Relaxed surfaces of NaRa4B3N6 (Im-3m)

Miller indices refer to the conventional cell with roughly a = 8.1 Å. A slab's termination, or an adsorbate's site, needn't be the most stable one. Unless it was free, the lattice is the bulk crystal's, which may come from another functional.

A (100) slab (9 B, 18 N, 3 Na and 12 Ra atoms), relaxed in r2SCAN:
42
Lattice="8.1118 0 0 0 8.1118 0 0 0 28.0876" pbc="T T F"
Ra 1.791 1.791 8.296
Ra 6.32 6.32 8.296
N 0 0 8.918
B 4.056 0 9.951
N 3.788 1.323 9.982
N 1.323 3.788 9.982
B 0 4.056 9.951
N 6.789 4.324 9.982
N 4.324 6.789 9.982
Na 4.056 4.056 10.158
B 0 0 10.259
N 0 0 11.595
Ra 6.123 1.989 11.726
Ra 1.989 6.123 11.726
Ra 2.06 2.06 12.266
Ra 6.052 6.052 12.266
N 4.056 4.056 12.695
Na 0 0 14.044
N 2.708 0 14.044
B 4.056 0 14.044
N 5.403 0 14.044
N 0 2.708 14.044
B 0 4.056 14.044
B 4.056 4.056 14.044
N 0 5.403 14.044
N 4.056 4.056 15.393
Ra 6.052 2.06 15.822
Ra 2.06 6.052 15.822
Ra 1.989 1.989 16.362
Ra 6.123 6.123 16.362
N 0 0 16.493
B 0 0 17.829
Na 4.056 4.056 17.93
B 4.056 0 18.137
N 4.324 1.323 18.105
N 6.789 3.788 18.105
B 0 4.056 18.137
N 1.323 4.324 18.105
N 3.788 6.789 18.105
N 0 0 19.17
Ra 6.32 1.791 19.792
Ra 1.791 6.32 19.792

A (110) slab (6 B, 12 N, 2 Na and 8 Ra atoms), relaxed in r2SCAN with the first 12 atoms held:
28
Lattice="7.025 0 0 -2.3417 6.6232 0 0 0 25.4789" pbc="T T F"
B 0 0 11.783
Ra 3.512 0 11.783
N 0.78 1.103 11.783
Ra -1.171 3.312 11.783
Na 2.342 3.312 11.783
N 3.904 5.52 11.783
N 3.904 2.207 13.696
N 0.78 4.416 13.696
Ra 1.171 1.656 14.651
B 4.683 1.656 14.651
B 0 4.967 14.651
Ra 3.512 4.967 14.651
N 5.56 1.036 8.686
N -0.877 5.587 8.686
Ra 1.16 1.64 8.834
Ra 3.524 4.983 8.834
B 4.618 1.702 9.338
B 0.065 4.921 9.338
N 3.717 2.339 10.111
N 0.966 4.284 10.111
N 5.398 1.151 15.714
N -0.714 5.473 15.714
Na 0 0 17.266
Ra 3.512 0 17.444
N 1.558 2.203 17.421
Ra -1.171 3.312 17.444
N 3.125 4.42 17.421
B 2.342 3.312 17.48

A (211) slab (12 B, 24 N, 4 Na and 16 Ra atoms), relaxed in r2SCAN with the first 21 atoms held:
56
Lattice="7.025 0 0 0 11.4718 0 0 0 29.1648" pbc="T T F"
Ra 1.171 0 12.374
Na 4.683 0 12.374
Ra 1.171 5.736 12.374
B 4.683 5.736 12.374
N 3.121 1.913 13.479
N 5.463 5.736 13.477
N 3.121 9.559 13.479
B 2.342 2.868 14.03
Ra 5.854 2.868 14.03
B 2.342 8.604 14.03
Ra 5.854 8.604 14.03
N 6.245 0 14.583
N 1.562 3.823 14.582
N 1.562 7.649 14.582
B 0 0 15.686
Ra 3.512 0 15.686
Na 0 5.736 15.686
Ra 3.512 5.736 15.686
N 0.78 0 16.789
N 5.463 3.823 16.79
N 5.463 7.649 16.79
N 1.539 0 8.675
Ra 6.044 0 8.994
Ra 5.916 5.736 9.207
Na 2.196 5.736 9.42
B 2.555 0 9.504
N 0.689 4.037 10.152
N 0.689 7.435 10.152
N 3.518 0 10.462
B 6.984 2.984 10.596
B 6.984 8.488 10.596
Ra 3.375 2.718 10.803
Ra 3.375 8.754 10.803
N 6.233 1.982 11.084
N 6.233 9.49 11.084
N 3.978 5.736 11.2
Ra 1.146 2.87 17.361
B 4.701 2.858 17.358
Ra 1.146 8.602 17.361
B 4.701 8.614 17.358
N 1.483 5.736 17.675
N 3.933 1.883 17.899
N 3.933 9.588 17.899
B 2.331 5.736 18.717
Na 2.336 0 18.882
Ra 5.988 0 19.139
Ra 6.059 5.736 19.256
N 3.191 5.736 19.744
N 1.137 1.781 19.919
N 1.137 9.691 19.919
B 0.122 2.538 20.371
B 0.122 8.934 20.371
N 6.057 3.254 20.634
N 6.057 8.218 20.634
Ra 3.402 3.184 20.667
Ra 3.402 8.288 20.667
